Relaxed point defects in Au2MgHfO4 (C2/c)

Each is one defect in a periodic cell, named by the atoms that it adds and removes. Nearby atoms may have rearranged, and its site needn't be the most stable one. Unless it was free, the lattice is the bulk crystal's, which may come from another functional.

N in place of one O atom (Au20Hf10Mg10NO39, charge +1), loosely relaxed in r2SCAN:
80
Lattice="-8.02 -3.195 5.2853 3.2015 -3.195 10.5641 -6.4138 9.5851 0.0022" pbc="T T T"
O -5.57 7.156 0.746
Au -3.697 3.988 1.248
Mg -6.787 8.841 1.37
O -1.526 0.949 2.046
O -8.044 7.188 1.969
O -6.426 2.384 3.341
O 0.016 -0.803 3.419
O -6.389 5.583 3.358
Hf -7.726 0.899 3.885
Au -4.474 2.36 3.95
Au -4.434 -0.842 3.997
Mg -1.374 0.625 4.03
Mg -7.621 3.965 3.961
Au -10.826 5.596 3.974
Au -4.414 5.638 3.963
Hf -7.551 7.218 4.023
O -8.876 2.427 4.547
O -2.478 -0.944 4.594
O -2.487 2.281 4.599
O -8.842 5.598 4.587
O -7.138 0.808 5.878
O -7.158 -2.388 6.015
O -0.774 0.754 5.986
O -7.178 3.976 6.051
O -7.17 7.09 6.065
Au -5.156 0.832 6.524
Mg -8.41 2.354 6.548
Au -5.204 -2.429 6.634
Hf -8.289 -0.811 6.589
Mg -2.047 -0.799 6.626
Au -5.208 3.961 6.63
Hf -8.438 5.464 6.626
Au -5.176 7.154 6.64
Hf -1.862 2.317 6.687
Au -11.59 3.943 6.659
O -9.749 0.753 7.077
O -3.226 -2.466 7.241
O -3.213 0.854 7.178
O -3.216 3.938 7.207
O -9.591 3.889 7.292
N -7.796 0.015 8.546
O -7.838 1.608 8.511
O -1.571 -0.774 8.651
O -1.592 2.435 8.713
O -7.998 5.587 8.683
Au 0.389 -0.779 9.245
Au -6.009 -0.603 9.213
Hf -9.711 0.788 9.153
Mg -2.856 0.785 9.234
Au -6.021 2.303 9.238
Au -6.039 -3.927 9.284
Hf -2.747 -2.296 9.284
Mg -9.371 4.102 9.295
Hf -2.827 4.119 9.26
Au -6.016 5.592 9.294
O -4.051 -0.855 9.814
O -10.465 2.509 9.837
O -4.064 2.5 9.839
O -4.057 -3.889 9.89
O -4.048 5.614 9.877
O -8.894 0.78 11.17
O -2.306 -2.416 11.32
O -2.457 0.829 11.283
O -8.762 4.007 11.257
Au -6.829 -2.425 11.844
Hf -3.526 -4.06 11.923
Mg -3.652 -0.757 11.866
Au -6.907 0.799 11.853
Hf -3.685 2.335 11.875
Mg -9.998 2.428 11.887
Au -6.806 3.999 11.875
Au -0.312 -2.339 11.968
O -4.837 -2.437 12.409
O -4.922 0.83 12.458
O -11.223 4.035 12.476
O -9.586 2.397 13.935
O -3.205 -3.925 13.957
Mg -4.415 -5.597 14.531
Au -7.629 -0.765 14.545
O -5.653 -3.949 15.143

N in place of one O atom (Au40Hf20Mg20NO79, charge -1), loosely relaxed in r2SCAN:
160
Lattice="1.6062 -12.7801 -5.2832 -11.2215 -6.39 -5.2788 -3.2015 9.5851 -10.5641" pbc="T T T"
O -11.972 -8.8 -20.434
O -12.781 -3.954 -17.767
N -12.723 -7.149 -17.733
Au -10.814 -10.376 -17.183
Mg -7.605 -5.618 -17.163
Au -10.818 -3.965 -17.179
Au -10.802 -7.176 -17.147
O -8.831 -10.346 -16.576
O -8.809 -7.201 -16.56
O -8.835 -3.956 -16.57
O -7.176 -8.833 -15.109
O -7.172 -5.57 -15.112
O -7.174 -2.428 -15.115
O -13.587 0.76 -15.118
O -7.164 0.813 -15.118
Hf -8.42 -10.469 -14.528
Au -11.633 -8.797 -14.529
Au -5.193 -8.806 -14.512
Mg -8.407 -7.166 -14.529
Au -11.612 -5.598 -14.493
Au -5.207 -5.601 -14.54
Hf -8.41 -4.076 -14.526
Mg -1.997 -3.963 -14.537
Au -11.622 -2.406 -14.538
Au -5.183 -2.409 -14.526
Mg -8.401 -0.773 -14.524
Au -11.603 0.787 -14.511
Au -5.191 0.79 -14.534
Hf -8.394 2.31 -14.516
Au -11.619 3.977 -14.546
Hf -1.919 -0.885 -14.442
O -3.222 -2.392 -13.953
O -9.653 -11.969 -13.932
O -9.645 -8.821 -13.935
O -9.639 -5.576 -13.93
O -3.227 -5.63 -13.939
O -9.639 -2.428 -13.932
O -9.637 0.813 -13.932
O -3.215 0.758 -13.918
O -9.635 3.955 -13.925
O -7.998 -13.603 -12.481
O -7.988 -10.349 -12.478
O -7.985 -7.202 -12.478
O -1.574 -7.154 -12.475
O -7.982 -3.953 -12.476
O -1.558 -4.034 -12.484
O -7.983 -0.809 -12.477
O -7.968 2.429 -12.475
O -7.97 5.581 -12.486
Hf -9.261 -15.108 -11.881
Mg -9.215 -12.01 -11.884
Au -6.004 -10.374 -11.868
Mg -2.805 -8.81 -11.887
Hf -9.222 -8.703 -11.888
Au -6.019 -7.177 -11.9
Mg -9.217 -5.612 -11.886
Hf -2.811 -5.5 -11.893
Au -12.432 -3.98 -11.901
Au -5.996 -3.971 -11.873
Mg -2.763 -2.398 -11.888
Hf -9.215 -2.308 -11.884
Au -12.417 -0.786 -11.871
Au -6.02 -0.773 -11.887
Mg -9.21 0.78 -11.882
Hf -2.676 0.842 -11.873
Au -5.975 2.403 -11.866
Mg -2.821 3.957 -11.886
Hf -9.204 4.086 -11.878
Au -6.007 5.602 -11.903
O -10.46 -13.578 -11.29
O -4.038 -10.398 -11.288
O -10.449 -10.347 -11.292
O -10.453 -7.202 -11.294
O -4.038 -7.157 -11.291
O -10.447 -3.957 -11.297
O -4.03 -3.995 -11.294
O -10.45 -0.81 -11.292
O -4.047 -0.741 -11.276
O -4.019 2.374 -11.288
O -4.028 5.629 -11.29
O -8.774 -15.189 -9.866
O -8.785 -11.966 -9.841
O -8.788 -8.819 -9.842
O -2.377 -8.773 -9.838
O -8.788 -5.579 -9.842
O -2.382 -5.629 -9.841
O -8.79 -2.432 -9.839
O -2.386 -2.388 -9.806
O -8.795 0.808 -9.834
O -2.385 0.77 -9.782
O -2.365 4.009 -9.832
Au -6.82 -11.994 -9.257
Au -0.409 -8.797 -9.267
Au -6.825 -5.602 -9.261
Hf -3.623 -0.877 -9.259
Mg -3.616 2.413 -9.259
Au -6.801 -15.182 -9.236
Hf -3.616 -13.665 -9.247
Mg -10.027 -13.563 -9.238
Hf -10.016 -10.472 -9.241
Mg -3.607 -10.362 -9.242
Au -6.807 -8.799 -9.229
Hf -3.611 -7.274 -9.246
Mg -10.022 -7.166 -9.246
Au -0.397 -5.602 -9.236
Hf -10.023 -4.078 -9.243
Mg -3.611 -3.967 -9.242
Au -6.809 -2.408 -9.226
Mg -10.024 -0.78 -9.239
Au -6.832 0.784 -9.247
Hf -3.597 5.504 -9.243
O -11.255 -5.581 -8.656
O -4.842 -5.628 -8.654
O -11.253 -2.435 -8.668
O -4.837 -15.169 -8.645
O -4.838 -12.016 -8.645
O -4.842 -8.775 -8.647
O -4.847 -2.387 -8.641
O -4.855 0.763 -8.633
O -4.836 4.009 -8.648
O -3.178 -13.544 -7.199
O -3.171 -10.393 -7.196
O -9.587 -10.349 -7.198
O -9.586 -7.199 -7.204
O -3.184 -7.15 -7.199
O -9.591 -3.951 -7.207
O -3.182 -4.011 -7.192
O -3.188 -0.764 -7.19
O -3.179 2.388 -7.195
Au -1.195 -13.57 -6.597
Hf -4.396 -11.895 -6.597
Au -7.604 -10.372 -6.587
Au -1.199 -10.369 -6.62
Mg -4.404 -8.808 -6.598
Hf -10.81 -8.702 -6.6
Au -7.622 -7.175 -6.615
Au -1.202 -7.17 -6.593
Mg -10.835 -5.607 -6.6
Hf -4.422 -5.507 -6.604
Au -7.614 -3.978 -6.592
Au -1.212 -3.98 -6.619
Mg -4.413 -2.415 -6.604
Au -7.639 -0.789 -6.615
Au -1.202 -0.787 -6.59
Hf -4.403 0.882 -6.602
O -5.636 -10.397 -6.006
O 0.778 -10.349 -6.029
O -5.641 -7.157 -6.003
O -5.648 -4.005 -6.007
O -5.651 -0.759 -6.006
O -3.981 -5.622 -4.562
O -3.981 -2.38 -4.557
O -3.986 0.762 -4.549
Au -2 -5.6 -3.956
Mg -5.212 -3.971 -3.961
Au -2.012 -2.407 -3.979
Au -2 0.785 -3.951
O -0.036 -5.57 -3.379
O -0.027 -2.433 -3.371
O -0.836 -0.826 -0.741
